Relaxed structures: Zn0.5625Cd0.4375Se/Zn0.5625Cd0.125Mg0.3125Se on Zn0.75Cd0.25Se(001)

Each layer is strained to the substrate's lattice, and an alloy is one quasirandom cell.

Bulk Zn0.5625Cd0.125Mg0.3125Se, strained in its (001) plane (2 Cd, 5 Mg, 16 Se and 9 Zn atoms), relaxed in r2SCAN+rVV10:
32
Lattice="8.1515 0 0 0 8.1515 0 0 0 11.6639" pbc="T T T"
Mg 4.106 0.026 0.747
Zn 8.108 0.018 0.763
Mg 4.106 4.049 0.753
Mg 8.112 4.048 0.786
Se 1.969 0.05 2.168
Se 6.176 0.003 2.258
Se 2.04 4.02 2.257
Se 6.104 4.076 2.342
Zn 2.001 2.004 3.665
Zn 6.142 2.01 3.669
Mg 2.007 6.141 3.686
Zn 6.149 6.143 3.676
Se 4.082 1.925 4.996
Se 8.133 2.035 5.105
Se 4.146 6.226 5.063
Se 8.081 6.112 5.175
Zn 4.131 0.018 6.529
Zn 8.11 0.015 6.526
Cd 4.133 4.056 6.531
Zn 8.099 4.057 6.526
Se 2.044 0.061 7.821
Se 1.925 4.024 7.938
Se 6.122 0.01 7.997
Se 6.23 4.073 8.113
Zn 6.148 2.006 9.449
Cd 2.01 6.159 9.444
Zn 6.15 6.151 9.449
Mg 2.009 2.007 9.457
Se 4.138 2.037 10.855
Se 8.088 1.971 10.95
Se 4.186 6.114 10.919
Se 8.048 6.173 11.008

A superlattice of the two layers (13 Cd, 9 Mg, 48 Se and 26 Zn atoms), relaxed in r2SCAN:
96
Lattice="8.1515 0 0 0 8.1515 0 0 0 35.368" pbc="T T T"
Zn 4.059 0.034 0.644
Zn 0.017 0.026 0.662
Zn 0.013 4.039 0.707
Cd 4.048 4.048 0.684
Se 6.106 0.026 1.979
Se 2.045 0.09 2.058
Se 1.93 3.969 2.241
Se 6.21 4.076 2.158
Zn 2.017 1.962 3.649
Cd 6.115 1.984 3.723
Cd 2.023 6.169 3.682
Cd 6.122 6.193 3.694
Se 0.127 1.91 5.199
Se 3.933 1.926 5.181
Se 0.001 6.225 5.346
Se 4.068 6.224 5.326
Zn 0.035 0.041 6.769
Zn 4.022 0.045 6.764
Cd 0.048 4.022 6.755
Cd 4.022 4.029 6.757
Se 6.114 0.128 8.088
Se 2.019 0.011 8.224
Se 6.112 3.965 8.327
Se 2.034 4.085 8.462
Zn 2.016 1.982 9.71
Zn 6.135 1.971 9.706
Zn 2.013 6.192 9.714
Cd 6.143 6.195 9.705
Se 4.074 1.909 11.04
Se 0.002 2.008 11.131
Se 3.96 6.239 11.165
Se 0.118 6.128 11.257
Zn 0.035 0.033 12.595
Zn 4.027 0.042 12.603
Zn 0.043 4.028 12.56
Cd 4.026 4.033 12.577
Se 6.108 0.002 13.898
Se 2.029 0.12 14.045
Se 6.229 4.083 13.989
Se 1.915 3.951 14.139
Zn 1.994 2.003 15.617
Cd 6.135 2.009 15.585
Cd 2.007 6.142 15.587
Cd 6.149 6.152 15.593
Se 3.971 2.044 17.074
Se 0.085 1.974 17.163
Se 4.079 6.105 17.203
Se 0.003 6.162 17.289
Mg 4.066 0.038 18.641
Zn 0.011 0.03 18.656
Mg 0.01 4.031 18.68
Mg 4.062 4.036 18.66
Se 6.179 0.018 20.101
Se 1.978 0.052 20.112
Se 2.04 4.015 20.2
Se 6.111 4.063 20.188
Zn 6.144 2.01 21.547
Zn 6.15 6.145 21.53
Zn 2 2.003 21.587
Mg 2.001 6.137 21.592
Se 4.097 1.925 22.891
Se 4.156 6.225 22.936
Se 8.121 2.035 23.005
Se 8.067 6.11 23.057
Zn 4.141 0.012 24.411
Zn 8.106 0.01 24.415
Cd 4.138 4.061 24.414
Zn 8.094 4.06 24.419
Se 2.049 0.05 25.7
Se 1.928 4.018 25.822
Se 6.122 0.009 25.887
Se 6.228 4.075 26.005
Mg 2.013 1.994 27.327
Zn 6.144 2.006 27.336
Cd 2.016 6.152 27.328
Zn 6.148 6.152 27.335
Se 4.136 2.036 28.738
Se 8.093 1.968 28.819
Se 4.191 6.115 28.804
Se 8.048 6.175 28.882
Mg 4.131 0.024 30.286
Zn 8.105 0.018 30.297
Mg 8.105 4.049 30.298
Mg 4.129 4.053 30.288
Se 1.979 0.048 31.669
Se 2.041 4.023 31.737
Se 6.185 8.15 31.815
Se 6.118 4.084 31.882
Zn 2.002 2.012 33.14
Zn 6.152 2.02 33.212
Mg 2.002 6.132 33.158
Zn 6.158 6.138 33.248
Se 4.055 1.94 34.49
Se 0.023 2.046 34.617
Se 4.103 6.217 34.574
Se 8.136 6.098 34.709
